Relaxed surfaces of Nb2VSe9 (P21/m)

Miller indices refer to the conventional cell with roughly a = 10.0 Å, b = 3.5 Å, c = 15.5 Å, beta = 108.2°. A slab's termination, or an adsorbate's site, needn't be the most stable one. Unless it was free, the lattice is the bulk crystal's, which may come from another functional.

A (10-1) slab (16 Nb, 72 Se and 8 V atoms), relaxed in r2SCAN+rVV10:
96
Lattice="6.9874 0 0 -0.0134 15.5705 0 0 0 31.9122" pbc="T T F"
Se 2.615 14.059 7.356
Se 6.108 14.059 7.356
Se 0.865 5.978 8.103
Se 4.358 5.978 8.103
Se 0.864 8.681 8.113
Se 4.358 8.681 8.113
Se 0.865 3.465 8.34
Se 4.358 3.465 8.34
Se 0.862 11.557 8.324
Se 4.356 11.557 8.324
Se 2.622 0.285 8.811
Se 6.116 0.285 8.811
V 0.865 14.011 9.292
V 4.358 14.011 9.292
Nb 2.611 10.017 9.562
Nb 6.104 10.017 9.562
Nb 2.612 4.836 9.75
Nb 6.105 4.836 9.75
Se 2.611 7.407 10.717
Se 6.105 7.407 10.717
Se 2.615 12.75 10.682
Se 6.109 12.75 10.682
Se 2.612 2.355 10.92
Se 6.106 2.355 10.92
Se 0.864 9.961 11.54
Se 4.358 9.961 11.54
Se 0.865 4.91 11.746
Se 4.358 4.91 11.746
Se 0.848 15.161 11.767
Se 4.342 15.161 11.767
Nb 0.864 7.48 12.711
Nb 4.358 7.48 12.711
Nb 0.866 2.309 12.897
Nb 4.359 2.309 12.897
V 2.599 13.89 13.149
V 6.093 13.89 13.149
Se 0.855 12.041 13.605
Se 4.349 12.041 13.605
Se 2.611 8.855 14.111
Se 6.105 8.855 14.111
Se 2.614 0.774 14.15
Se 6.108 0.774 14.15
Se 2.612 3.648 14.354
Se 6.105 3.648 14.354
Se 2.611 6.345 14.36
Se 6.105 6.345 14.36
Se 0.849 13.83 15.073
Se 4.343 13.83 15.073
Se 2.609 10.88 16.839
Se 6.103 10.88 16.839
Se 0.861 2.795 17.553
Se 4.354 2.795 17.553
Se 0.86 5.491 17.558
Se 4.354 5.491 17.558
Se 0.861 0.284 17.802
Se 4.355 0.284 17.802
Se 0.858 8.366 17.762
Se 4.352 8.366 17.762
Se 2.604 12.669 18.307
Se 6.098 12.669 18.307
V 0.86 10.819 18.763
V 4.354 10.819 18.763
Nb 2.607 6.831 19.015
Nb 6.1 6.831 19.015
Nb 2.608 1.66 19.201
Nb 6.101 1.66 19.201
Se 2.61 9.548 20.145
Se 6.104 9.548 20.145
Se 2.607 4.23 20.167
Se 6.101 4.23 20.167
Se 2.595 14.749 20.373
Se 6.089 14.749 20.373
Se 0.86 6.784 20.993
Se 4.354 6.784 20.993
Se 0.861 1.733 21.195
Se 4.355 1.733 21.195
Se 0.844 11.96 21.23
Se 4.338 11.96 21.23
Nb 0.861 4.303 22.162
Nb 4.354 4.303 22.162
Nb 0.848 14.693 22.35
Nb 4.342 14.693 22.35
V 2.594 10.698 22.62
V 6.088 10.698 22.62
Se 0.85 8.854 23.102
Se 4.344 8.854 23.102
Se 2.607 5.675 23.572
Se 6.101 5.675 23.572
Se 2.597 13.152 23.588
Se 6.09 13.152 23.588
Se 2.608 0.459 23.799
Se 6.102 0.459 23.799
Se 2.608 3.161 23.809
Se 6.101 3.161 23.809
Se 0.844 10.651 24.556
Se 4.338 10.651 24.556

A (10-2) slab (16 Nb, 72 Se and 8 V atoms), relaxed in r2SCAN+rVV10 with the first 56 atoms held:
96
Lattice="6.9874 0 0 -0.0094 21.0265 0 0 0 32.4174" pbc="T T F"
Se 2.602 20.776 12.845
Se 6.096 20.776 12.845
V 0.865 11.271 12.97
V 4.359 11.271 12.97
Nb 0.865 3.922 13.071
Nb 4.358 3.922 13.071
Se 0.865 6.665 13.124
Se 4.358 6.665 13.124
Se 2.609 13.126 13.405
Se 6.102 13.126 13.405
Se 2.617 9.524 13.622
Se 6.11 9.524 13.622
Se 2.612 2.172 14.047
Se 6.105 2.172 14.047
Se 0.851 16.18 14.384
Se 4.345 16.18 14.384
Se 2.612 4.528 14.935
Se 6.105 4.528 14.935
Se 0.851 18.536 15.272
Se 4.345 18.536 15.272
Se 0.846 11.184 15.697
Se 4.34 11.184 15.697
Se 0.854 7.582 15.914
Se 4.348 7.582 15.914
Se 2.598 14.043 16.195
Se 6.092 14.043 16.195
Nb 2.598 16.786 16.248
Nb 6.092 16.786 16.248
V 2.598 9.437 16.349
V 6.091 9.437 16.349
Se 0.852 20.958 16.474
Se 4.345 20.958 16.474
Nb 0.851 13.114 17.938
Nb 4.345 13.114 17.938
Se 0.859 2.416 17.952
Se 4.353 2.416 17.952
Se 0.848 8.508 18.034
Se 4.342 8.508 18.034
Se 0.851 15.961 18.066
Se 4.345 15.961 18.066
Se 2.598 18.659 18.247
Se 6.092 18.659 18.247
Se 2.611 5.085 18.279
Se 6.105 5.085 18.279
Nb 2.607 0.479 18.375
Nb 6.101 0.479 18.375
Se 2.599 11.177 18.361
Se 6.093 11.177 18.361
Se 2.598 13.661 19.838
Se 6.092 13.661 19.838
V 0.861 4.156 19.963
V 4.355 4.156 19.963
Nb 0.851 17.833 20.065
Nb 4.345 17.833 20.065
Se 0.851 20.577 20.117
Se 4.345 20.577 20.117
Se 0.864 2.243 7.386
Se 4.358 2.243 7.386
Se 0.865 4.61 8.269
Se 4.358 4.61 8.269
Se 2.611 0.109 9.15
Se 6.105 0.109 9.15
Nb 2.611 2.86 9.234
Nb 6.105 2.86 9.234
Se 0.865 7.048 9.49
Se 4.359 7.048 9.49
Se 2.603 18.391 10.806
Se 6.096 18.391 10.806
Se 0.863 9.535 10.978
Se 4.357 9.535 10.978
Nb 0.855 20.27 10.958
Nb 4.348 20.27 10.958
Se 0.865 2.055 11.062
Se 4.358 2.055 11.062
Se 2.612 4.748 11.25
Se 6.105 4.748 11.25
Se 2.616 12.21 11.28
Se 6.11 12.21 11.28
Nb 2.611 7.599 11.379
Nb 6.105 7.599 11.379
Se 2.608 5.99 20.394
Se 6.102 5.99 20.394
Se 2.611 2.359 20.529
Se 6.105 2.359 20.529
Se 2.598 16.076 21.034
Se 6.092 16.076 21.034
Se 2.598 18.451 21.928
Se 6.092 18.451 21.928
Se 0.856 4.111 22.582
Se 4.35 4.111 22.582
Se 0.852 0.482 23.077
Se 4.345 0.482 23.077
V 2.594 2.361 23.079
V 6.088 2.361 23.079
Se 0.844 1.888 24.946
Se 4.337 1.888 24.946

A (001) slab (8 Nb, 36 Se and 4 V atoms), relaxed in r2SCAN+rVV10 with the first 16 atoms held:
48
Lattice="6.9874 0 0 -0.004 9.9767 0 0 0 27.6246" pbc="T T F"
Se 0.877 2.981 11.928
Se 4.371 2.981 11.928
Se 0.878 6.543 12.393
Se 4.372 6.543 12.393
Se 2.625 9.336 12.598
Se 6.119 9.336 12.598
Nb 2.625 4.658 12.984
Nb 6.119 4.658 12.984
Nb 0.878 8.462 14.353
Nb 4.372 8.462 14.353
Se 0.878 3.717 14.723
Se 4.372 3.717 14.723
Se 2.629 0.417 14.884
Se 6.123 0.417 14.884
Se 2.625 6.599 15.071
Se 6.119 6.599 15.071
Se 0.86 8.35 7.405
Se 4.354 8.35 7.405
Se 0.874 5.099 7.467
Se 4.368 5.099 7.467
Se 2.626 2.279 7.596
Se 6.12 2.279 7.596
V 2.61 6.678 8.367
V 6.103 6.678 8.367
V 0.879 3.184 9.272
V 4.373 3.184 9.272
Se 2.626 1.299 9.66
Se 6.119 1.299 9.66
Se 0.869 7.959 9.72
Se 4.363 7.959 9.72
Se 2.629 4.838 10.147
Se 6.122 4.838 10.147
Se 0.878 8.396 17.085
Se 4.372 8.396 17.085
Se 0.878 4.622 17.319
Se 4.372 4.622 17.319
Se 2.629 1.344 17.37
Se 6.122 1.344 17.37
Nb 2.625 6.545 17.839
Nb 6.119 6.545 17.839
Nb 0.882 0.38 19.084
Nb 4.376 0.38 19.084
Se 0.878 5.693 19.594
Se 4.372 5.693 19.594
Se 2.625 8.48 19.801
Se 6.118 8.48 19.801
Se 2.628 1.633 20.488
Se 6.121 1.633 20.488

A (100) slab (16 Nb, 72 Se and 8 V atoms), relaxed in r2SCAN+rVV10 with the first 68 atoms held:
96
Lattice="6.9874 0 0 -0.0175 15.5512 0 0 0 37.7048" pbc="T T F"
Se 0.865 3.888 12.363
Se 4.358 3.888 12.363
Nb 2.611 5.83 12.632
Nb 6.105 5.83 12.632
Nb 0.865 9.721 13.359
Nb 4.358 9.721 13.359
Se 2.612 11.663 13.628
Se 6.105 11.663 13.628
Se 0.865 7.105 14.169
Se 4.358 7.105 14.169
Se 2.611 14.913 14.588
Se 6.105 14.913 14.588
Se 2.622 1.673 14.682
Se 6.116 1.673 14.682
Se 2.612 4.584 15.077
Se 6.105 4.584 15.077
Se 2.612 9.834 15.359
Se 6.105 9.834 15.359
V 0.878 0.471 16.16
V 4.372 0.471 16.16
Nb 0.865 5.745 16.674
Nb 4.358 5.745 16.674
Se 0.859 13.453 16.846
Se 4.353 13.453 16.846
Se 2.611 7.694 17.012
Se 6.105 7.694 17.012
Se 0.86 2.886 17.43
Se 4.353 2.886 17.43
Se 2.63 0.295 18.017
Se 6.124 0.295 18.017
Se 0.861 11.038 18.435
Se 4.355 11.038 18.435
Se 2.613 5.279 18.601
Se 6.106 5.279 18.601
Nb 2.607 12.987 18.773
Nb 6.101 12.987 18.773
V 2.611 2.71 19.287
V 6.105 2.71 19.287
Se 0.861 8.898 20.088
Se 4.354 8.898 20.088
Se 0.861 14.148 20.37
Se 4.354 14.148 20.37
Se 0.868 1.508 20.765
Se 4.361 1.508 20.765
Se 0.861 3.819 20.859
Se 4.355 3.819 20.859
Se 2.607 11.627 21.278
Se 6.101 11.627 21.278
Se 0.861 7.069 21.819
Se 4.354 7.069 21.819
Nb 2.607 9.011 22.088
Nb 6.101 9.011 22.088
Nb 0.861 12.902 22.815
Nb 4.354 12.902 22.815
Se 2.608 14.844 23.084
Se 6.101 14.844 23.084
Se 0.861 10.286 23.625
Se 4.354 10.286 23.625
Se 2.624 2.543 24.044
Se 6.118 2.543 24.044
Se 2.618 4.854 24.138
Se 6.112 4.854 24.138
Se 2.608 7.765 24.533
Se 6.101 7.765 24.533
Se 2.608 13.015 24.815
Se 6.101 13.015 24.815
V 0.874 3.652 25.616
V 4.368 3.652 25.616
Se 0.862 10.761 7.78
Se 4.356 10.761 7.78
Se 0.865 7.845 8.961
Se 4.358 7.845 8.961
Nb 2.611 9.769 9.369
Nb 6.105 9.769 9.369
Se 0.865 5.763 10.615
Se 4.358 5.763 10.615
Se 0.865 11.017 10.943
Se 4.358 11.017 10.943
Se 2.612 8.448 11.835
Se 6.105 8.448 11.835
Nb 0.862 8.862 26.175
Nb 4.356 8.862 26.175
Se 2.608 10.803 26.505
Se 6.102 10.803 26.505
Se 0.86 5.98 26.832
Se 4.353 5.98 26.832
Se 2.619 3.256 27.348
Se 6.112 3.256 27.348
Se 2.612 8.304 28.086
Se 6.105 8.304 28.086
V 2.609 5.654 28.639
V 6.103 5.654 28.639
Se 0.865 4.321 29.995
Se 4.358 4.321 29.995
Se 0.861 6.577 30.334
Se 4.355 6.578 30.334
